Relaxed surfaces of S3Al2 (R3m)

Miller indices refer to the conventional cell with roughly a = 3.6 Å, c = 26.3 Å. A slab's termination, or an adsorbate's site, needn't be the most stable one. Unless it was free, the lattice is the bulk crystal's, which may come from another functional.

A (0001) slab (4 Al and 6 S atoms), relaxed in r2SCAN+rVV10 with the first 4 atoms held:
10
Lattice="3.5627 0 0 -1.7814 3.0854 0 0 0 28.5672" pbc="T T F"
Al 1.781 1.028 11.601
S 0 0 12.735
S 0 2.057 15.833
Al 1.781 1.028 16.811
S 0 0 6.912
Al 0 2.057 7.925
S 0 2.057 10.093
S 1.781 1.028 18.978
Al 0 0 20.499
S 0 2.057 21.596

A (11-20) slab (14 Al and 21 S atoms), relaxed in r2SCAN+rVV10:
35
Lattice="6.1708 0 0 2.0569 8.8726 0 0 0 24.6082" pbc="T T F"
S 2.913 3.072 5.953
S 0.159 0.525 6.732
S 5.92 5.563 6.738
Al 2.073 1.475 7.102
Al 4.121 4.404 7.279
S 3.173 0.158 8.617
Al 5.307 0.977 8.606
Al 6.826 5.019 8.686
S 2.85 5.702 8.681
S 5.159 3.183 8.947
S 0.073 0.023 10.49
Al 2.154 0.952 10.511
S 1.986 3.138 10.501
Al 3.904 4.6 10.566
S 5.932 5.869 10.591
Al 5.228 0.964 12.304
S 5.066 3.18 12.304
Al 7.027 4.602 12.304
S 2.876 5.772 12.304
S 5.231 8.857 12.304
Al 3.904 4.6 14.042
S 5.932 5.869 14.018
S 0.073 0.023 14.118
Al 2.154 0.952 14.097
S 1.986 3.138 14.107
S 5.159 3.183 15.661
Al 6.826 5.019 15.922
S 2.85 5.702 15.927
S 3.173 0.158 15.992
Al 5.307 0.977 16.003
Al 4.121 4.404 17.329
Al 2.073 1.475 17.506
S 0.159 0.525 17.876
S 5.92 5.563 17.871
S 2.913 3.072 18.655

A (01-12) slab (10 Al and 15 S atoms), relaxed in r2SCAN+rVV10 with the first 11 atoms held:
25
Lattice="3.5627 0 0 0 9.1079 0 0 0 30.2526" pbc="T T F"
S 0 2.208 11.684
Al 1.781 3.407 13.018
S 0 7.762 12.971
Al 1.781 8.482 14.194
S 0 4.279 14.276
S 1.781 1.511 14.69
Al 0 2.71 16.023
S 1.781 7.065 15.977
Al 0 7.785 17.2
S 1.781 3.582 17.281
S 0 0.815 17.695
S 0 0.568 6.833
Al 1.781 1.197 7.898
S 1.781 3.342 8.666
S 1.781 8.669 9.816
Al 0 3.914 10.109
Al 0 0.048 11.051
S 1.781 5.026 11.32
Al 1.781 9.015 19.198
S 0 7.406 19.409
Al 1.781 3.282 19.526
S 0 4.317 20.454
S 1.781 1.386 20.821
Al 0 2.895 22.31
S 1.781 3.131 23.571

A (11-26) slab (14 Al and 21 S atoms), relaxed in r2SCAN+rVV10 with the first 11 atoms held:
35
Lattice="6.1708 0 0 2.0569 9.5612 0 0 0 25.9902" pbc="T T F"
S 2.057 1.661 11.448
S 5.142 7.615 11.919
Al 4.114 3.024 11.995
Al 7.199 8.522 12.284
S 6.171 4.076 12.418
S 5.142 0.997 13.101
Al 1.028 2.36 13.649
S 2.057 6.951 13.572
Al 4.114 7.859 13.937
S 3.085 3.413 14.071
S 2.057 0.334 14.754
S 0.156 0.579 6.917
S 3.044 3.164 7.134
Al 2.084 1.31 7.603
S 5.191 9.081 8.555
S 6.199 5.036 8.728
Al 5.291 0.242 8.822
Al 4.318 3.883 8.843
S 5.23 2.129 9.985
S 2.096 8.26 10.248
Al 0.929 3.815 10.38
S 3.072 4.665 10.604
Al 4.151 9.179 10.61
Al 4.061 1.668 15.251
S 5.161 6.411 15.371
S 6.085 2.876 15.679
Al 7.31 7.119 15.695
S 7.288 9.297 16.16
Al 0.825 1.358 17.101
S 2.179 6.019 17.272
Al 4.096 7.042 17.299
S 3.01 2.003 17.393
Al 4.241 0.233 18.18
S 5.048 8.077 18.909
S 6.085 1.032 19.091
